Relaxed crystal structures

Rb2CdSnS4 (C2/c), relaxed in r2SCAN:
{"group": "C2/c", "cell": {"a": 11.23, "b": 11.209, "c": 15.54, "beta": 97.72}, "sites": [["Rb", "8f", 0.4804, 0.1723, 0.115], ["Rb", "8f", 0.2187, 0.0797, 0.6142], ["Sn", "8f", 0.3987, 0.2003, 0.8487], ["Cd", "8f", 0.1377, 0.045, 0.3342], ["S", "4e", 0, 0.9048, 0.25], ["S", "4e", 0, 0.4265, 0.25], ["S", "8f", 0.1856, 0.4466, 0.0655], ["S", "8f", 0.2486, 0.1788, 0.2338], ["S", "8f", 0.447, 0.3068, 0.5623]]}

Rb2CdSn2S4 (Iba2), relaxed in r2SCAN:
{"group": "Iba2", "cell": {"a": 7.327, "b": 10.628, "c": 14.543}, "sites": [["Rb", "8c", 0.2925, 0.3876, 0], ["Cd", "4a", 0, 0, 0.2528], ["Sn", "8c", 0.9735, 0.3262, 0.2543], ["S", "8c", 0.1406, 0.1688, 0.1474], ["S", "8c", 0.8337, 0.1543, 0.3586]]}

Li2CdSnS4 (Pmn21), relaxed in r2SCAN:
{"group": "Pmn2_1", "cell": {"a": 8.001, "b": 6.986, "c": 6.537}, "sites": [["Li", "4b", 0.2518, 0.3316, 0], ["Cd", "2a", 0, 0.8419, 0.0001], ["Sn", "2a", 0, 0.1699, 0.5023], ["S", "4b", 0.2409, 0.3375, 0.3742], ["S", "2a", 0, 0.1847, 0.87], ["S", "2a", 0, 0.8424, 0.3912]]}

Li8Cd4Sn4S15 (Pm), relaxed in r2SCAN:
{"group": "Pm", "cell": {"a": 6.974, "b": 7.983, "c": 12.903, "beta": 88.6}, "sites": [["Li", "2c", 0.332, 0.2464, 0], ["Li", "2c", 0.3652, 0.2716, 0.492], ["Li", "2c", 0.6543, 0.246, 0.2375], ["Li", "2c", 0.6881, 0.2409, 0.737], ["Cd", "1a", 0.8416, 0, -0.0063], ["Cd", "1a", 0.9073, 0, 0.4676], ["Cd", "1b", 0.1523, 0.5, 0.2325], ["Cd", "1b", 0.1766, 0.5, 0.7441], ["Sn", "1a", 0.1362, 0, 0.2744], ["Sn", "1a", 0.1862, 0, 0.7401], ["Sn", "1b", 0.8282, 0.5, -0.0094], ["Sn", "1b", 0.8468, 0.5, 0.4948], ["S", "2c", 0.3198, 0.2285, 0.1903], ["S", "2c", 0.358, 0.2413, 0.6755], ["S", "2c", 0.6898, 0.2561, 0.4277], ["S", "2c", 0.6636, 0.2577, 0.9257], ["S", "1a", 0.1867, 0, 0.925], ["S", "1b", 0.8043, 0.5, 0.1762], ["S", "1b", 0.8321, 0.5, 0.6805], ["S", "1a", 0.8279, 0, 0.1869], ["S", "1a", 0.8735, 0, 0.6673], ["S", "1b", 0.1735, 0.5, 0.4343], ["S", "1b", 0.1635, 0.5, 0.941]]}

Li8PbCd3Sn4S15 (Pm), relaxed in r2SCAN:
{"group": "Pm", "cell": {"a": 6.984, "b": 8.122, "c": 12.927, "beta": 89.15}, "sites": [["Li", "2c", 0.332, 0.2406, 0], ["Li", "2c", 0.3594, 0.267, 0.4741], ["Li", "2c", 0.6486, 0.2418, 0.2293], ["Li", "2c", 0.6933, 0.2364, 0.7305], ["Cd", "1a", 0.8456, 0, 0.9828], ["Cd", "1a", 0.8972, 0, 0.4624], ["Cd", "1b", 0.1422, 0.5, 0.2263], ["Pb", "1b", 0.186, 0.5, 0.7392], ["Sn", "1a", 0.1252, 0, 0.2703], ["Sn", "1a", 0.1975, 0, 0.7278], ["Sn", "1b", 0.8229, 0.5, 0.9914], ["Sn", "1b", 0.8351, 0.5, 0.4848], ["S", "2c", 0.3088, 0.2277, 0.1906], ["S", "2c", 0.3766, 0.2241, 0.6567], ["S", "2c", 0.6877, 0.2555, 0.4173], ["S", "2c", 0.6649, 0.2604, 0.9205], ["S", "1a", 0.1909, 0, 0.9135], ["S", "1b", 0.7876, 0.5, 0.1758], ["S", "1b", 0.8035, 0.5, 0.6692], ["S", "1a", 0.8222, 0, 0.1762], ["S", "1a", 0.8788, 0, 0.6614], ["S", "1b", 0.165, 0.5, 0.4309], ["S", "1b", 0.1624, 0.5, 0.96]]}

Li18Cd11Sn10S38 (P1), relaxed in r2SCAN:
{"group": "P1", "cell": {"a": 10.596, "b": 12.371, "c": 14.836, "alpha": 100.75, "beta": 108.72, "gamma": 83.05}, "sites": [["Li", "1a", 0.018, 0.234, 0.117], ["Li", "1a", 0.5968, 0.6545, 0.3053], ["Li", "1a", 0.7986, 0.4508, 0.7074], ["Li", "1a", 0.4025, 0.8492, 0.9051], ["Li", "1a", 0.3045, 0.4424, 0.2105], ["Li", "1a", 0.8769, 0.8406, 0.4101], ["Li", "1a", 0.5069, 0.2659, 0.6212], ["Li", "1a", 0.0984, 0.6495, 0.8047], ["Li", "1a", 0.7119, 0.0408, 0.0132], ["Li", "1a", 0.5536, 0.6978, 0.5649], ["Li", "1a", 0.1703, 0.0797, 0.7729], ["Li", "1a", 0.7712, 0.4773, 0.9773], ["Li", "1a", 0.3679, 0.8751, 0.1706], ["Li", "1a", 0.2745, 0.4877, 0.4736], ["Li", "1a", 0.8519, 0.888, 0.6696], ["Li", "1a", 0.4716, 0.2807, 0.8774], ["Li", "1a", 0.0723, 0.6809, 0.0713], ["Li", "1a", 0.6817, 0.073, 0.2724], ["Cd", "1a", 0.9807, 0.2696, 0.3754], ["Cd", "1a", 0.2351, 0.7724, 0.3519], ["Cd", "1a", 0.351, 0.1535, 0.3391], ["Cd", "1a", 0.6474, 0.3515, 0.1545], ["Cd", "1a", 0.8526, 0.1423, 0.5602], ["Cd", "1a", 0.4512, 0.5545, 0.7619], ["Cd", "1a", 0.0472, 0.9492, 0.9587], ["Cd", "1a", 0.9172, 0.5823, 0.5242], ["Cd", "1a", 0.5131, 0.9766, 0.7192], ["Cd", "1a", 0.1211, 0.3759, 0.9244], ["Cd", "1a", 0.7243, 0.7822, 0.1173], ["Sn", "1a", 0.0487, 0.9432, 0.2484], ["Sn", "1a", 0.523, 0.9822, 0.448], ["Sn", "1a", 0.6193, 0.3813, 0.4281], ["Sn", "1a", 0.2145, 0.7895, 0.6252], ["Sn", "1a", 0.8167, 0.1826, 0.8271], ["Sn", "1a", 0.4178, 0.5818, 0.0244], ["Sn", "1a", 0.9552, 0.5458, 0.2555], ["Sn", "1a", 0.1532, 0.3479, 0.6613], ["Sn", "1a", 0.7518, 0.7461, 0.855], ["Sn", "1a", 0.357, 0.1428, 0.0595], ["S", "1a", 0.0975, 0.1449, 0.2669], ["S", "1a", 0.6642, 0.5716, 0.4538], ["S", "1a", 0.2604, 0.9773, 0.648], ["S", "1a", 0.8674, 0.3729, 0.8562], ["S", "1a", 0.4718, 0.7703, 0.0536], ["S", "1a", 0.383, 0.3624, 0.3634], ["S", "1a", 0.9745, 0.7818, 0.5616], ["S", "1a", 0.5775, 0.1797, 0.7604], ["S", "1a", 0.1799, 0.5766, 0.9567], ["S", "1a", 0.8058, 0.9739, 0.1684], ["S", "1a", 0.063, 0.1992, 0.5349], ["S", "1a", 0.6434, 0.6141, 0.7183], ["S", "1a", 0.2502, 1.0093, 0.9252], ["S", "1a", 0.8605, 0.3994, 0.1296], ["S", "1a", 0.4471, 0.8166, 0.3269], ["S", "1a", 0.3348, 0.4077, 0.6218], ["S", "1a", 0.9344, 0.8034, 0.8168], ["S", "1a", 0.5444, 0.1966, 0.0231], ["S", "1a", 0.1426, 0.6025, 0.2237], ["S", "1a", 0.739, 1.0026, 0.4207], ["S", "1a", 0.6898, 0.31, 0.5773], ["S", "1a", 0.2832, 0.7158, 0.7742], ["S", "1a", 0.8868, 0.1155, 0.9782], ["S", "1a", 0.486, 0.5139, 0.1763], ["S", "1a", 0.036, 0.471, 0.406], ["S", "1a", 0.6152, 0.8857, 0.5904], ["S", "1a", 0.235, 0.2672, 0.8056], ["S", "1a", 0.8339, 0.6633, -0.0006], ["S", "1a", 0.4445, 0.059, 0.2021], ["S", "1a", 0.7248, 0.2715, 0.3147], ["S", "1a", 0.3099, 0.6843, 0.5061], ["S", "1a", 0.9288, 0.0728, 0.7208], ["S", "1a", 0.5296, 0.4715, 0.9176], ["S", "1a", 0.1315, 0.8675, 0.111], ["S", "1a", -0.0041, 0.5003, 0.6791], ["S", "1a", 0.6006, 0.9014, 0.8793], ["S", "1a", 0.2033, 0.2972, 0.0821], ["S", "1a", 0.8003, 0.6984, 0.2755]]}

Li18Cd11In2Sn9S39 (P1), relaxed in r2SCAN:
{"group": "P1", "cell": {"a": 10.615, "b": 12.587, "c": 14.734, "alpha": 102.06, "beta": 108.14, "gamma": 84.02}, "sites": [["Li", "1a", 0.018, 0.234, 0.117], ["Li", "1a", 0.614, 0.6265, 0.3231], ["Li", "1a", 0.8169, 0.4266, 0.7235], ["Li", "1a", 0.417, 0.8282, 0.927], ["Li", "1a", 0.3219, 0.4282, 0.2201], ["Li", "1a", 0.508, 0.2242, 0.6179], ["Li", "1a", 0.1194, 0.6282, 0.8268], ["Li", "1a", 0.7182, 0.0273, 0.0233], ["Li", "1a", 0.9807, 0.27, 0.3843], ["Li", "1a", 0.59, 0.6623, 0.5911], ["Li", "1a", 0.1814, 0.0584, 0.7842], ["Li", "1a", 0.78, 0.4676, 0.9862], ["Li", "1a", 0.3719, 0.8615, 0.1939], ["Li", "1a", 0.2881, 0.4589, 0.4878], ["Li", "1a", 0.883, 0.8658, 0.698], ["Li", "1a", 0.4841, 0.2634, 0.8879], ["Li", "1a", 0.0845, 0.6762, 0.0954], ["Li", "1a", 0.6775, 0.0676, 0.2836], ["Cd", "1a", 0.1908, 0.0076, 0.487], ["Cd", "1a", 0.9021, 0.8249, 0.4343], ["Cd", "1a", 0.6645, 0.3303, 0.1699], ["Cd", "1a", 0.8561, 0.1356, 0.5748], ["Cd", "1a", 0.4633, 0.535, 0.7753], ["Cd", "1a", 0.0649, 0.9349, 0.99], ["Cd", "1a", 0.3269, 0.1631, 0.329], ["Cd", "1a", 0.9374, 0.5559, 0.5432], ["Cd", "1a", 0.5343, 0.9587, 0.7344], ["Cd", "1a", 0.1377, 0.3598, 0.9364], ["Cd", "1a", 0.7345, 0.7735, 0.1321], ["In", "1a", 0.2463, 0.757, 0.6448], ["In", "1a", 0.5622, 0.9217, 0.4736], ["Sn", "1a", 0.036, 0.9811, 0.2734], ["Sn", "1a", 0.2502, 0.7463, 0.3906], ["Sn", "1a", 0.632, 0.3634, 0.4382], ["Sn", "1a", 0.8318, 0.1624, 0.8398], ["Sn", "1a", 0.434, 0.5646, 0.0414], ["Sn", "1a", 0.9731, 0.5269, 0.2737], ["Sn", "1a", 0.171, 0.325, 0.6723], ["Sn", "1a", 0.7679, 0.73, 0.8723], ["Sn", "1a", 0.3673, 0.1257, 0.0694], ["S", "1a", 0.0777, 0.1674, 0.2652], ["S", "1a", 0.688, 0.5507, 0.471], ["S", "1a", 0.2789, 0.9521, 0.6576], ["S", "1a", 0.8851, 0.3507, 0.8714], ["S", "1a", 0.484, 0.7538, 0.0775], ["S", "1a", 0.3958, 0.3599, 0.3709], ["S", "1a", 0.9984, 0.7548, 0.5857], ["S", "1a", 0.5943, 0.1586, 0.7719], ["S", "1a", 0.1957, 0.56, 0.9806], ["S", "1a", 0.7981, 0.9677, 0.1792], ["S", "1a", 0.056, 0.1907, 0.5337], ["S", "1a", 0.6682, 0.5873, 0.7401], ["S", "1a", 0.2586, 0.9867, 0.9376], ["S", "1a", 0.8667, 0.3946, 0.137], ["S", "1a", 0.4509, 0.7752, 0.3396], ["S", "1a", 0.3549, 0.3808, 0.6349], ["S", "1a", 0.96, 0.7848, 0.8437], ["S", "1a", 0.5542, 0.1791, 0.032], ["S", "1a", 0.1634, 0.5873, 0.2438], ["S", "1a", 0.7485, 0.9872, 0.4307], ["S", "1a", 0.6936, 0.295, 0.5879], ["S", "1a", 0.3043, 0.6925, 0.797], ["S", "1a", 0.8985, 0.0972, 0.99], ["S", "1a", 0.5063, 0.4928, 0.1894], ["S", "1a", 0.0497, 0.4539, 0.4196], ["S", "1a", 0.6514, 0.846, 0.6207], ["S", "1a", 0.2472, 0.2454, 0.8151], ["S", "1a", 0.8468, 0.6524, 0.0178], ["S", "1a", 0.4434, 0.0476, 0.2137], ["S", "1a", 0.7416, 0.2559, 0.3281], ["S", "1a", 0.3533, 0.6435, 0.5286], ["S", "1a", 0.9399, 0.0554, 0.7278], ["S", "1a", 0.5405, 0.4542, 0.9304], ["S", "1a", 0.1338, 0.8669, 0.1498], ["S", "1a", 0.4046, 0.0796, 0.4835], ["S", "1a", 0.0176, 0.4751, 0.6964], ["S", "1a", 0.6124, 0.8801, 0.8928], ["S", "1a", 0.219, 0.2805, 0.0917], ["S", "1a", 0.8158, 0.6808, 0.2874]]}

Li19Cd10In2Sn8SbS39 (P1), relaxed in r2SCAN:
{"group": "P1", "cell": {"a": 10.622, "b": 12.589, "c": 14.69, "alpha": 101.94, "beta": 108.35, "gamma": 84.2}, "sites": [["Li", "1a", 0.018, 0.234, 0.117], ["Li", "1a", 0.6219, 0.6258, 0.3215], ["Li", "1a", 0.8148, 0.4277, 0.7216], ["Li", "1a", 0.415, 0.8286, 0.9251], ["Li", "1a", 0.3252, 0.425, 0.2177], ["Li", "1a", 0.5055, 0.2265, 0.6163], ["Li", "1a", 0.1179, 0.6306, 0.8254], ["Li", "1a", 0.7185, 0.0276, 0.024], ["Li", "1a", 0.9767, 0.2708, 0.3812], ["Li", "1a", 0.5878, 0.6616, 0.588], ["Li", "1a", 0.1766, 0.0599, 0.7809], ["Li", "1a", 0.7779, 0.4681, 0.9844], ["Li", "1a", 0.3689, 0.8625, 0.1895], ["Li", "1a", 0.2839, 0.4575, 0.4835], ["Li", "1a", 0.8804, 0.8632, 0.6919], ["Li", "1a", 0.4816, 0.2641, 0.8855], ["Li", "1a", 0.0816, 0.6779, 0.0908], ["Li", "1a", 0.677, 0.0655, 0.2854], ["Cd", "1a", 0.1862, 0.0208, 0.4899], ["Li", "1a", 0.89, 0.8265, 0.4315], ["Cd", "1a", 0.6639, 0.3304, 0.1671], ["Cd", "1a", 0.8453, 0.1289, 0.568], ["Cd", "1a", 0.4603, 0.5357, 0.7731], ["Cd", "1a", 0.0619, 0.9359, 0.9878], ["Cd", "1a", 0.3263, 0.1632, 0.3269], ["Cd", "1a", 0.9361, 0.5637, 0.5431], ["Cd", "1a", 0.5308, 0.9595, 0.7344], ["Cd", "1a", 0.1348, 0.3601, 0.9339], ["Cd", "1a", 0.7374, 0.7722, 0.1358], ["In", "1a", 0.2285, 0.7618, 0.6411], ["In", "1a", 0.564, 0.9259, 0.4757], ["Sn", "1a", 0.0373, 0.9794, 0.2745], ["Sb", "1a", 0.2507, 0.7399, 0.3828], ["Sn", "1a", 0.6314, 0.3631, 0.4368], ["Sn", "1a", 0.8293, 0.1626, 0.8377], ["Sn", "1a", 0.433, 0.5656, 0.0403], ["Sn", "1a", 0.9643, 0.5305, 0.2748], ["Sn", "1a", 0.1657, 0.3283, 0.6705], ["Sn", "1a", 0.7651, 0.731, 0.8709], ["Sn", "1a", 0.3659, 0.1255, 0.0669], ["S", "1a", 0.0769, 0.1656, 0.265], ["S", "1a", 0.6858, 0.5505, 0.4693], ["S", "1a", 0.2758, 0.954, 0.655], ["S", "1a", 0.8825, 0.3512, 0.8699], ["S", "1a", 0.4845, 0.7544, 0.0771], ["S", "1a", 0.3945, 0.3601, 0.3692], ["S", "1a", 0.9877, 0.7599, 0.5746], ["S", "1a", 0.5914, 0.1591, 0.7701], ["S", "1a", 0.1946, 0.5604, 0.9797], ["S", "1a", 0.7996, 0.9676, 0.1802], ["S", "1a", 0.0466, 0.1951, 0.5321], ["S", "1a", 0.6646, 0.588, 0.7379], ["S", "1a", 0.2559, 0.9868, 0.9349], ["S", "1a", 0.868, 0.3956, 0.1361], ["S", "1a", 0.446, 0.7722, 0.3395], ["S", "1a", 0.3504, 0.3822, 0.632], ["S", "1a", 0.957, 0.7854, 0.8418], ["S", "1a", 0.5529, 0.1789, 0.0295], ["S", "1a", 0.1636, 0.586, 0.2436], ["S", "1a", 0.7443, 0.9801, 0.4267], ["S", "1a", 0.6924, 0.2949, 0.5868], ["S", "1a", 0.3023, 0.6936, 0.7927], ["S", "1a", 0.897, 0.0982, 0.9892], ["S", "1a", 0.5074, 0.4933, 0.1887], ["S", "1a", 0.0462, 0.4546, 0.4191], ["S", "1a", 0.6454, 0.8452, 0.6206], ["S", "1a", 0.2443, 0.2468, 0.8128], ["S", "1a", 0.8445, 0.6528, 0.0167], ["S", "1a", 0.4421, 0.0476, 0.2118], ["S", "1a", 0.7382, 0.2554, 0.3254], ["S", "1a", 0.3443, 0.6481, 0.5224], ["S", "1a", 0.9354, 0.0551, 0.7255], ["S", "1a", 0.5379, 0.4552, 0.9287], ["S", "1a", 0.1326, 0.8668, 0.1486], ["S", "1a", 0.403, 0.081, 0.4823], ["S", "1a", 0.0147, 0.4784, 0.6955], ["S", "1a", 0.6111, 0.8809, 0.893], ["S", "1a", 0.2181, 0.2801, 0.0896], ["S", "1a", 0.8204, 0.687, 0.2921]]}

Li18Cd11Sn9AsHS39 (P1), relaxed in r2SCAN:
{"group": "P1", "cell": {"a": 10.602, "b": 12.538, "c": 14.765, "alpha": 101.91, "beta": 108.55, "gamma": 82.83}, "sites": [["Li", "1a", 0.316, 0.164, 0.322], ["Li", "1a", 0.6034, 0.6182, 0.3198], ["Li", "1a", 0.8019, 0.421, 0.714], ["Li", "1a", 0.4026, 0.8215, 0.9189], ["Li", "1a", 0.3075, 0.4195, 0.2192], ["Li", "1a", 0.8923, 0.8162, 0.416], ["Li", "1a", 0.5001, 0.2176, 0.6131], ["Li", "1a", 0.1, 0.6211, 0.8143], ["Li", "1a", 0.7085, 0.0178, 0.0237], ["Li", "1a", 0.5661, 0.654, 0.5817], ["Li", "1a", 0.1635, 0.0548, 0.7872], ["Li", "1a", 0.7644, 0.4526, 0.9821], ["Li", "1a", 0.3577, 0.8612, 0.1852], ["Li", "1a", 0.2672, 0.4518, 0.4797], ["Li", "1a", 0.8662, 0.8551, 0.685], ["Li", "1a", 0.4696, 0.255, 0.8871], ["Li", "1a", 0.0634, 0.655, 0.0853], ["Li", "1a", 0.6649, 0.0604, 0.285], ["Cd", "1a", 0.0307, 0.2255, 0.146], ["Cd", "1a", 0.1969, 0.0187, 0.5103], ["Cd", "1a", 0.6489, 0.319, 0.1748], ["Cd", "1a", 0.2506, 0.7159, 0.3628], ["Cd", "1a", 0.8441, 0.1264, 0.5685], ["Cd", "1a", 0.4484, 0.522, 0.7673], ["Cd", "1a", 0.05, 0.9225, 0.9773], ["Cd", "1a", 0.9214, 0.5432, 0.5268], ["Cd", "1a", 0.5271, 0.9521, 0.7361], ["Cd", "1a", 0.121, 0.3562, 0.9242], ["Cd", "1a", 0.7203, 0.7473, 0.1332], ["As", "1a", 0.0132, 0.9637, 0.2392], ["H", "1a", 0.1197, 0.1738, 0.2502], ["Sn", "1a", 0.6135, 0.3523, 0.4308], ["Sn", "1a", 0.2143, 0.7501, 0.6331], ["Sn", "1a", 0.8197, 0.157, 0.8377], ["Sn", "1a", 0.4172, 0.5561, 0.036], ["Sn", "1a", 0.9563, 0.5175, 0.2729], ["Sn", "1a", 0.5484, 0.9205, 0.465], ["Sn", "1a", 0.1539, 0.3169, 0.6641], ["Sn", "1a", 0.7518, 0.7187, 0.8681], ["Sn", "1a", 0.359, 0.1155, 0.0701], ["S", "1a", 0.669, 0.5417, 0.4667], ["S", "1a", 0.2692, 0.9411, 0.6688], ["S", "1a", 0.8683, 0.3447, 0.8649], ["S", "1a", 0.4659, 0.745, 0.0676], ["S", "1a", 0.3783, 0.3505, 0.3673], ["S", "1a", 0.977, 0.7478, 0.569], ["S", "1a", 0.5813, 0.1516, 0.7708], ["S", "1a", 0.1782, 0.5555, 0.9688], ["S", "1a", 0.7924, 0.943, 0.1758], ["S", "1a", 0.0394, 0.186, 0.5267], ["S", "1a", 0.6484, 0.5824, 0.7333], ["S", "1a", 0.2461, 0.9798, 0.9365], ["S", "1a", 0.8479, 0.3814, 0.1343], ["S", "1a", 0.4488, 0.78, 0.3323], ["S", "1a", 0.3394, 0.372, 0.6287], ["S", "1a", 0.938, 0.7766, 0.8344], ["S", "1a", 0.5432, 0.1697, 0.0314], ["S", "1a", 0.1361, 0.5681, 0.2266], ["S", "1a", 0.7365, 0.9735, 0.431], ["S", "1a", 0.0723, 0.8743, 0.3714], ["S", "1a", 0.6818, 0.2883, 0.5849], ["S", "1a", 0.2862, 0.6874, 0.7854], ["S", "1a", 0.8902, 0.092, 0.9923], ["S", "1a", 0.4876, 0.4867, 0.1852], ["S", "1a", 0.0326, 0.4298, 0.4092], ["S", "1a", 0.6281, 0.8408, 0.6101], ["S", "1a", 0.234, 0.2364, 0.8084], ["S", "1a", 0.8293, 0.6363, 0.0107], ["S", "1a", 0.4268, 0.0439, 0.2153], ["S", "1a", 0.7361, 0.2454, 0.3299], ["S", "1a", 0.3247, 0.6446, 0.5229], ["S", "1a", 0.9248, 0.0453, 0.726], ["S", "1a", 0.5241, 0.4452, 0.9247], ["S", "1a", 0.11, 0.8482, 0.1364], ["S", "1a", 0.3944, 0.077, 0.4764], ["S", "1a", 0.0012, 0.4704, 0.688], ["S", "1a", 0.6009, 0.8743, 0.8924], ["S", "1a", 0.2103, 0.2784, 0.081], ["S", "1a", 0.7972, 0.6685, 0.2887]]}

Li18Cd11Sn9SbHS39 (P1), relaxed in r2SCAN:
{"group": "P1", "cell": {"a": 10.622, "b": 12.545, "c": 14.813, "alpha": 102.09, "beta": 108.58, "gamma": 82.81}, "sites": [["Li", "1a", 0.319, 0.165, 0.323], ["Li", "1a", 0.6081, 0.616, 0.3207], ["Li", "1a", 0.8064, 0.4175, 0.715], ["Li", "1a", 0.4076, 0.8185, 0.9197], ["Li", "1a", 0.3118, 0.4178, 0.2199], ["Li", "1a", 0.8958, 0.8124, 0.4204], ["Li", "1a", 0.5044, 0.2143, 0.6135], ["Li", "1a", 0.1042, 0.6178, 0.8149], ["Li", "1a", 0.7108, 0.0157, 0.0238], ["Li", "1a", 0.5723, 0.6505, 0.584], ["Li", "1a", 0.1672, 0.0525, 0.7886], ["Li", "1a", 0.7683, 0.4512, 0.9827], ["Li", "1a", 0.3638, 0.8572, 0.1849], ["Li", "1a", 0.2711, 0.4485, 0.481], ["Li", "1a", 0.8701, 0.8523, 0.6861], ["Li", "1a", 0.4738, 0.2519, 0.8876], ["Li", "1a", 0.0695, 0.6529, 0.0865], ["Li", "1a", 0.6629, 0.0578, 0.2855], ["Cd", "1a", 0.034, 0.2275, 0.1418], ["Cd", "1a", 0.2051, 0.0141, 0.5176], ["Cd", "1a", 0.6525, 0.3168, 0.1758], ["Cd", "1a", 0.2576, 0.7106, 0.3665], ["Cd", "1a", 0.8479, 0.1234, 0.5692], ["Cd", "1a", 0.4531, 0.5185, 0.7684], ["Cd", "1a", 0.0561, 0.9189, 0.9765], ["Cd", "1a", 0.9264, 0.5396, 0.5279], ["Cd", "1a", 0.534, 0.9486, 0.738], ["Cd", "1a", 0.1253, 0.3539, 0.9231], ["Cd", "1a", 0.7245, 0.7448, 0.1343], ["Sb", "1a", 0.0203, 0.9709, 0.2468], ["H", "1a", 0.1245, 0.1791, 0.2473], ["Sn", "1a", 0.6182, 0.3502, 0.4318], ["Sn", "1a", 0.2198, 0.7463, 0.6353], ["Sn", "1a", 0.8242, 0.1542, 0.8384], ["Sn", "1a", 0.4214, 0.553, 0.0364], ["Sn", "1a", 0.9603, 0.5158, 0.2739], ["Sn", "1a", 0.5517, 0.9177, 0.466], ["Sn", "1a", 0.1583, 0.3134, 0.6644], ["Sn", "1a", 0.7571, 0.7157, 0.8697], ["Sn", "1a", 0.3628, 0.1135, 0.0705], ["S", "1a", 0.6743, 0.5394, 0.4678], ["S", "1a", 0.2766, 0.9371, 0.6742], ["S", "1a", 0.8729, 0.3419, 0.866], ["S", "1a", 0.4708, 0.7416, 0.0677], ["S", "1a", 0.3832, 0.3502, 0.3683], ["S", "1a", 0.9827, 0.7439, 0.5722], ["S", "1a", 0.5861, 0.1486, 0.7715], ["S", "1a", 0.1827, 0.5527, 0.9691], ["S", "1a", 0.7839, 0.943, 0.1747], ["S", "1a", 0.0447, 0.1809, 0.528], ["S", "1a", 0.6535, 0.5789, 0.7352], ["S", "1a", 0.2514, 0.9775, 0.9366], ["S", "1a", 0.8499, 0.3809, 0.1349], ["S", "1a", 0.4521, 0.777, 0.3333], ["S", "1a", 0.3435, 0.3686, 0.6294], ["S", "1a", 0.9417, 0.7732, 0.8344], ["S", "1a", 0.5467, 0.1679, 0.0321], ["S", "1a", 0.1402, 0.5661, 0.228], ["S", "1a", 0.7391, 0.9707, 0.4318], ["S", "1a", 0.0808, 0.8671, 0.3826], ["S", "1a", 0.6857, 0.2854, 0.585], ["S", "1a", 0.291, 0.6835, 0.787], ["S", "1a", 0.8951, 0.0888, 0.9923], ["S", "1a", 0.4918, 0.4848, 0.1857], ["S", "1a", 0.0365, 0.4273, 0.4093], ["S", "1a", 0.6321, 0.8381, 0.6106], ["S", "1a", 0.2385, 0.2334, 0.8082], ["S", "1a", 0.835, 0.6346, 0.0123], ["S", "1a", 0.4255, 0.043, 0.2156], ["S", "1a", 0.7385, 0.242, 0.3299], ["S", "1a", 0.3313, 0.6401, 0.5263], ["S", "1a", 0.9288, 0.0427, 0.7265], ["S", "1a", 0.5284, 0.4421, 0.9253], ["S", "1a", 0.1193, 0.8447, 0.1339], ["S", "1a", 0.3966, 0.0736, 0.4771], ["S", "1a", 0.0054, 0.4665, 0.6883], ["S", "1a", 0.6059, 0.8709, 0.8932], ["S", "1a", 0.2161, 0.2777, 0.0798], ["S", "1a", 0.8017, 0.6669, 0.2899]]}
